Relaxed surfaces of CaB2C14 (Fmm2)

Miller indices refer to the conventional cell with roughly a = 10.1 Å, b = 8.9 Å, c = 8.7 Å. A slab's termination, or an adsorbate's site, needn't be the most stable one. Unless it was free, the lattice is the bulk crystal's, which may come from another functional.

A (010) slab (12 B, 84 C and 6 Ca atoms), relaxed in r2SCAN with the first 36 atoms held:
102
Lattice="6.6642 0 0 1.9059 13.1913 0 0 0 28.3783" pbc="T T F"
Ca 3.767 3.346 11.963
Ca 4.72 9.942 11.963
B 1.896 5.506 14.115
B 2.849 12.102 14.115
C 1.434 0.334 14.158
C 2.831 0.579 14.189
C 5.733 1.075 14.184
C 0.481 1.403 14.16
C 3.273 1.926 14.22
C 0.923 2.782 14.189
C 2.352 3.022 14.219
C 5.243 3.632 14.22
C 6.639 3.877 14.189
C 2.877 4.373 14.194
C 4.29 4.7 14.219
C 7.082 5.224 14.158
C 4.731 6.08 14.189
C 6.16 6.32 14.16
C 2.387 6.929 14.158
C 3.784 7.175 14.189
C 6.686 7.671 14.184
C 1.434 7.998 14.16
C 4.226 8.522 14.22
C 1.876 9.378 14.189
C 3.305 9.618 14.219
C 6.196 10.227 14.22
C 7.592 10.472 14.189
C 3.83 10.969 14.194
C 5.243 11.296 14.219
C 8.035 11.82 14.158
C 5.684 12.676 14.189
C 7.113 12.916 14.16
B 4.752 2.208 14.263
B 5.705 8.804 14.263
Ca 6.622 0.048 16.416
Ca 7.575 6.644 16.416
Ca 7.619 6.633 7.87
B 4.766 2.185 9.649
C 1.442 0.321 9.712
C 2.83 0.563 9.703
C 5.745 1.055 9.695
C 0.484 1.377 9.706
C 3.281 1.912 9.685
C 0.93 2.758 9.722
C 2.36 3.001 9.698
C 5.254 3.614 9.706
C 2.888 4.361 9.747
C 4.303 4.684 9.729
C 4.238 8.509 9.721
B 5.717 8.795 9.686
C 3.318 9.612 9.711
C 6.204 10.217 9.693
C 7.602 10.472 9.731
C 3.836 10.958 9.701
C 5.253 11.287 9.679
C 8.041 11.809 9.722
B 2.85 12.095 9.725
C 5.697 12.663 9.7
C 7.125 12.905 9.704
C 6.654 3.855 9.757
C 4.744 6.066 9.796
C 3.799 7.163 9.799
C 1.885 9.37 9.766
C 7.093 5.205 9.868
B 1.914 5.488 9.934
C 6.17 6.304 9.881
C 2.402 6.918 9.892
C 6.696 7.661 9.85
C 1.45 7.998 9.882
B 4.765 2.198 18.439
C 3.28 1.915 18.506
C 2.357 3.014 18.492
C 5.252 3.628 18.481
C 2.882 4.371 18.523
C 4.301 4.708 18.49
C 2.84 0.565 18.618
C 5.738 1.071 18.628
C 0.49 1.394 18.646
C 0.931 2.776 18.577
C 6.649 3.872 18.574
C 4.735 6.08 18.606
C 3.788 7.182 18.642
B 5.701 8.805 18.65
C 1.441 0.324 18.671
C 7.088 5.219 18.654
B 1.904 5.504 18.69
C 6.168 6.322 18.663
C 2.39 6.927 18.681
C 6.686 7.668 18.672
C 1.439 7.997 18.695
C 4.227 8.519 18.652
C 1.884 9.373 18.675
C 3.311 9.615 18.671
C 6.198 10.222 18.664
C 7.587 10.464 18.673
C 3.837 10.957 18.681
C 5.241 11.278 18.67
C 8.037 11.814 18.693
B 2.858 12.086 18.729
C 5.687 12.66 18.654
C 7.116 12.902 18.678
Ca 3.804 3.342 20.504

A (110) slab (8 B, 56 C and 4 Ca atoms), relaxed in r2SCAN:
68
Lattice="6.7237 0 0 0 8.7247 0 0 0 28.3727" pbc="T T F"
C 0.98 7.34 8.131
B 1.245 5.973 8.188
C 2.139 4.942 8.717
Ca 6.427 0.46 8.812
C 2.185 3.567 8.824
C 2.103 7.982 8.803
C 2.068 0.68 8.93
C 3.201 5.762 9.372
C 3.191 7.205 9.416
C 3.135 1.389 9.491
C 3.162 2.836 9.483
C 4.209 3.609 10.139
C 4.21 5.032 10.054
C 4.193 7.949 10.144
C 4.135 0.654 10.176
B 5.298 5.79 10.786
C 5.211 2.92 10.922
C 5.255 7.287 10.855
B 5.144 1.418 10.997
C 6.231 0.667 11.716
C 6.246 3.601 11.672
C 6.276 5.031 11.651
C 6.237 7.966 11.668
C 0.455 1.397 12.475
C 0.444 2.847 12.495
C 0.45 5.764 12.474
C 0.463 7.212 12.459
Ca 3.853 4.359 12.638
C 1.403 0.672 13.238
C 1.336 3.601 13.345
C 1.311 5.035 13.334
C 1.403 7.962 13.263
B 2.377 1.428 14.106
C 2.294 2.924 14.198
C 2.307 7.286 14.175
B 2.224 5.791 14.267
C 3.29 0.673 15.039
C 3.265 7.964 15.028
C 3.198 3.6 15.109
C 3.198 5.034 15.135
Ca 0.748 8.721 15.735
C 4.151 1.401 15.899
C 4.137 2.85 15.913
C 4.146 5.759 15.898
C 4.156 7.209 15.878
C 5.049 0.669 16.721
C 5.087 3.604 16.705
C 5.094 5.029 16.657
C 5.078 7.964 16.7
B 6.18 5.781 17.376
C 6.07 2.924 17.518
C 6.113 7.283 17.45
B 6.026 1.428 17.587
C 0.408 3.586 18.228
C 0.466 5.016 18.197
C 0.392 7.971 18.234
C 0.391 0.669 18.319
C 1.466 5.751 18.882
C 1.439 7.198 18.89
C 1.399 1.399 19.001
C 1.41 2.842 18.956
C 2.533 5.043 19.443
C 2.416 7.929 19.549
C 2.498 3.62 19.57
Ca 4.897 4.823 19.561
C 2.462 0.579 19.656
B 3.356 1.611 20.185
C 3.621 2.978 20.242

A (010) slab (6 B, 42 C and 3 Ca atoms), relaxed in r2SCAN with the first 17 atoms held:
51
Lattice="6.6642 0 0 -0.9529 6.5957 0 0 0 26.2262" pbc="T T F"
Ca 2.814 3.25 11.963
B 0.943 1.089 14.115
C 5.207 0.276 14.16
C 3.778 0.515 14.189
C 6.129 1.372 14.158
C 3.337 1.895 14.219
C 1.925 2.223 14.194
C 5.686 2.719 14.189
C 4.29 2.964 14.22
C 1.399 3.573 14.219
C -0.03 3.813 14.189
C 2.32 4.67 14.22
C -0.472 5.193 14.16
C 4.78 5.52 14.184
C 1.878 6.017 14.189
C 0.481 6.262 14.158
B 3.799 4.387 14.263
Ca 5.66 6.537 7.576
B 3.801 4.389 9.629
C 5.21 0.28 9.742
C 3.78 0.518 9.699
C 6.132 1.375 9.736
C 3.34 1.901 9.672
C 1.929 2.228 9.692
C 5.691 2.725 9.7
C 4.293 2.968 9.669
C 1.404 3.577 9.672
C -0.028 3.815 9.699
C 2.324 4.673 9.669
C -0.468 5.196 9.742
C 4.784 5.525 9.717
C 1.883 6.022 9.7
C 0.484 6.266 9.736
B 0.947 1.094 9.78
Ca 5.676 6.555 16.46
C 3.815 0.566 18.65
C 3.376 1.942 18.638
C 1.968 2.273 18.645
C 5.718 2.762 18.645
C 4.332 3.004 18.631
C 1.44 3.619 18.638
C 0.015 3.857 18.65
B 3.833 4.426 18.635
C 2.353 4.717 18.631
C 1.916 6.055 18.645
C 5.244 0.321 18.685
B 0.986 1.139 18.712
C 6.166 1.416 18.677
C -0.432 5.236 18.685
C 4.816 5.562 18.675
C 0.52 6.305 18.677

A (131) slab (8 B, 56 C and 4 Ca atoms), relaxed in r2SCAN with the first 25 atoms held:
68
Lattice="6.6642 0 0 1.9027 10.8494 0 0 0 25.6398" pbc="T T F"
C 2.825 5.571 10.913
C 4.254 5.34 10.985
C 7.145 4.784 11.234
C 1.878 4.573 11.362
C 4.78 4.118 11.562
C 6.192 3.81 11.673
C 2.32 3.357 11.943
B 3.799 3.117 12.099
C 6.634 2.564 12.267
C 1.399 2.357 12.392
C 4.29 1.802 12.643
C 5.686 1.566 12.716
C 1.925 1.115 12.924
C 3.337 0.827 13.081
C 6.129 0.325 13.241
Ca 5.67 5.971 13.175
B 0.943 0.049 13.317
C 5.681 10.406 13.62
C 7.11 10.175 13.692
C 3.337 9.619 13.941
C 4.733 9.408 14.069
C 7.636 8.953 14.269
C 2.384 8.645 14.38
C 5.176 8.192 14.65
B 6.655 7.952 14.806
C 4.931 2.268 7.529
C 6.087 1.846 7.701
B 3.74 1.363 7.847
C 2.267 1.534 7.907
Ca 1.839 6.915 8.005
C 1.424 0.479 8.234
C 6.665 0.658 8.157
C 6.179 10.819 8.419
C 7.574 10.545 8.537
C 3.843 10.073 8.75
C 5.244 9.815 8.865
C 8.021 9.311 9.107
B 2.842 9.079 9.269
C 5.685 8.554 9.474
C 7.108 8.346 9.619
C 4.739 7.567 9.949
C 3.335 7.795 9.882
C 7.634 7.13 10.226
Ca 2.774 1.14 10.444
C 2.387 6.845 10.393
C 5.175 6.335 10.511
B 6.652 6.061 10.612
C 2.826 7.409 14.996
C 4.259 7.199 15.111
C 1.882 6.392 15.434
C 7.148 6.64 15.372
C 4.782 5.951 15.621
C 6.195 5.634 15.748
C 2.32 5.13 15.892
B 3.803 4.881 15.984
C 6.642 4.312 16.146
C 1.399 4.089 16.219
C 5.696 3.248 16.45
C 4.317 3.535 16.395
C 1.927 2.802 16.6
C 3.332 2.564 16.672
Ca 8.144 9.615 16.74
C 6.111 1.907 16.787
B 0.954 1.651 16.878
C 5.159 0.874 17.028
C 3.808 1.238 16.996
C 2.693 0.437 17.193
C 1.483 0.132 17.257

A (111) slab (4 B, 28 C and 2 Ca atoms), relaxed in r2SCAN with the first 13 atoms held:
34
Lattice="6.2336 0 0 -3.0529 5.9238 0 0 0 25.2188" pbc="T T F"
Ca 0.172 3.254 10.657
C 4.269 1.597 10.859
B 3.71 2.973 11.112
C 2.768 5.677 11.529
C 5.272 1.078 11.739
C -1.965 3.813 12.23
C -2.453 5.133 12.409
C -0.471 1.923 12.81
C -0.962 3.258 13.088
C -1.921 5.905 13.473
B 0.635 1.388 13.674
C -0.413 4.038 14.179
C -0.92 5.384 14.354
C -0.366 5.386 7.534
C 2.363 0.607 7.878
C 1.328 3.289 8.243
B 0.702 4.612 8.236
C 2.791 1.447 8.905
C 2.288 2.776 9.068
C 1.246 5.463 9.497
C 3.79 0.846 9.748
C 2.733 3.603 10.171
C 2.254 4.928 10.383
C 1.173 2.241 14.775
C 0.688 3.556 14.987
C 2.714 0.348 15.346
C 2.242 1.699 15.516
C 1.369 4.373 15.957
B 0.828 5.783 16.185
C 2.862 2.572 16.496
Ca 0.497 0.009 16.602
C 2.494 3.903 16.678
C 3.884 1.863 17.093
C 4.581 0.843 17.262
